Relaxed crystal structures

Ba5Sb3O (I4/mcm), relaxed in r2SCAN+rVV10:
{"group": "I4/mcm", "cell": {"a": 9.148, "c": 15.835}, "sites": [["Ba", "4c", 0, 0, 0], ["Ba", "16l", 0.1528, 0.6528, 0.1529], ["Sb", "4a", 0, 0, 0.25], ["Sb", "8h", 0.3648, 0.8648, 0], ["O", "4b", 0, 0.5, 0.25]]}

Gd3AsS2 (P-3m1), relaxed in r2SCAN+rVV10:
{"group": "P-3m1", "cell": {"a": 4.019, "c": 9.766}, "sites": [["Gd", "1a", 0, 0, 0], ["Gd", "2d", "1/3", "2/3", 0.3284], ["As", "1b", 0, 0, 0.5], ["S", "2d", "1/3", "2/3", 0.8383]]}

Cs2Ag2F5 (P4/mmm), relaxed in r2SCAN+rVV10:
{"group": "P4/mmm", "cell": {"a": 4.371, "c": 9.005}, "sites": [["Cs", "1a", 0, 0, 0], ["Cs", "1b", 0, 0, 0.5], ["Ag", "2h", 0.5, 0.5, 0.2577], ["F", "1c", 0.5, 0.5, 0], ["F", "4i", 0, 0.5, 0.2747]]}

Cs2Ag2F5 (Imma), relaxed in r2SCAN+rVV10:
{"group": "Imma", "cell": {"a": 6.216, "b": 17.879, "c": 6.145}, "sites": [["Cs", "8h", 0, 0.1241, 0.4791], ["Ag", "4a", 0, 0, 0], ["Ag", "4e", 0, 0.25, 0.9762], ["F", "4c", 0.25, 0.25, 0.25], ["F", "8g", 0.25, 0.0016, 0.25], ["F", "8h", 0, 0.1325, 0.9629]]}

V2Si2O7 (Fd-3m), relaxed in r2SCAN+rVV10:
{"group": "Fd-3m", "origin": 2, "cell": {"a": 9.099}, "sites": [["V", "16d", 0.5, 0.5, 0.5], ["Si", "16c", 0, 0, 0], ["O", "48f", 0.3277, 0.125, 0.125], ["O", "8b", 0.375, 0.375, 0.375]]}
